Relaxed structures: Mg3Ag2P2S

In Mg3Ag2P2S, every S atom was replaced by Se or Te. Each began in the structure of Mg3Ag2P2S, and the atoms and the lattice relaxed within its symmetry.

Mg3Ag2P2Se (P4/mmm), unstable to distortion according to a learned potential, relaxed in PBEsol (VASP):
{"group": "P4/mmm", "cell": {"a": 3.912, "c": 9.533}, "sites": [["Ag", "2f", 0, 0.5, 0], ["Mg", "1b", 0, 0, 0.5], ["Mg", "2h", 0.5, 0.5, 0.2305], ["P", "2g", 0, 0, 0.2033], ["Se", "1d", 0.5, 0.5, 0.5]]}

Mg3Ag2P2Te (P4/mmm), unstable to distortion according to a learned potential, relaxed in PBEsol (VASP):
{"group": "P4/mmm", "cell": {"a": 4.009, "c": 9.713}, "sites": [["Ag", "2f", 0, 0.5, 0], ["Mg", "1b", 0, 0, 0.5], ["Mg", "2h", 0.5, 0.5, 0.2152], ["P", "2g", 0, 0, 0.1974], ["Te", "1d", 0.5, 0.5, 0.5]]}
